Relaxed crystal structures

Zn3In2Te6 (R3), relaxed in HSE06+D3:
{"group": "R3", "cell": {"a": 7.394, "c": 21.132}, "sites": [["Zn", "9b", 0.0007, 0.3121, 0], ["In", "3a", 0, 0, 0.164], ["In", "3a", 0, 0, 0.4952], ["Te", "3a", 0, 0, 0.2964], ["Te", "3a", 0, 0, 0.6268], ["Te", "3a", 0, 0, 0.9465], ["Te", "9b", 0.0018, 0.292, 0.7899]]}

InGaTe2 (P63mc), relaxed in HSE06+D3:
{"group": "P6_3mc", "cell": {"a": 4.129, "c": 16.909}, "sites": [["Ga", "2b", "1/3", "2/3", 0.173], ["In", "2b", "1/3", "2/3", 0.3261], ["Te", "2b", "1/3", "2/3", 0.9118], ["Te", "2b", "1/3", "2/3", 0.6009]]}

InAlTe2 (R3m), relaxed in HSE06+D3:
{"group": "R3m", "cell": {"a": 4.134, "c": 25.421}, "sites": [["Al", "3a", 0, 0, 0], ["In", "3a", 0, 0, 0.1034], ["Te", "3a", 0, 0, 0.8273], ["Te", "3a", 0, 0, 0.6194]]}

InAlTe2 (I4/mcm), relaxed in HSE06+D3:
{"group": "I4/mcm", "cell": {"a": 8.251, "c": 6.612}, "sites": [["In", "4a", 0, 0, 0.25], ["Al", "4b", 0, 0.5, 0.25], ["Te", "8h", 0.1737, 0.6737, 0]]}

InGa3Te4 (R3m), relaxed in HSE06+D3:
{"group": "R3m", "cell": {"a": 4.083, "c": 49.697}, "sites": [["Ga", "3a", 0, 0, 0], ["In", "3a", 0, 0, 0.052], ["Te", "3a", 0, 0, 0.415], ["Te", "3a", 0, 0, 0.3084], ["Te", "3a", 0, 0, 0.8125], ["Ga", "3a", 0, 0, 0.504], ["Ga", "3a", 0, 0, 0.5527], ["Te", "3a", 0, 0, 0.9108]]}

In3GaTe4 (P3m1), relaxed in HSE06+D3:
{"group": "P3m1", "cell": {"a": 4.211, "c": 16.752}, "sites": [["Ga", "1a", 0, 0, 0], ["In", "1a", 0, 0, 0.1549], ["Te", "1b", "1/3", "2/3", 0.2382], ["Te", "1b", "1/3", "2/3", 0.9299], ["Te", "1c", "2/3", "1/3", 0.4184], ["In", "1a", 0, 0, 0.5019], ["In", "1a", 0, 0, 0.6661], ["Te", "1c", "2/3", "1/3", 0.7497]]}

InGaTe2 (R3m), relaxed in HSE06+D3:
{"group": "R3m", "cell": {"a": 4.139, "c": 50.291}, "sites": [["Ga", "3a", 0, 0, 0], ["In", "3a", 0, 0, 0.0515], ["Te", "3a", 0, 0, 0.4135], ["Te", "3a", 0, 0, 0.3092], ["Te", "3a", 0, 0, 0.808], ["Ga", "3a", 0, 0, 0.1654], ["In", "3a", 0, 0, 0.2169], ["Te", "3a", 0, 0, 0.9122]]}

InGaTe2 (R3m), relaxed in r2SCAN:
{"group": "R3m", "cell": {"a": 4.211, "c": 54.109}, "sites": [["Ga", "3a", 0, 0, 0], ["In", "3a", 0, 0, 0.0484], ["Te", "3a", 0, 0, 0.4083], ["Te", "3a", 0, 0, 0.311], ["Te", "3a", 0, 0, 0.8107], ["Ga", "3a", 0, 0, 0.1664], ["In", "3a", 0, 0, 0.2148], ["Te", "3a", 0, 0, 0.9081]]}
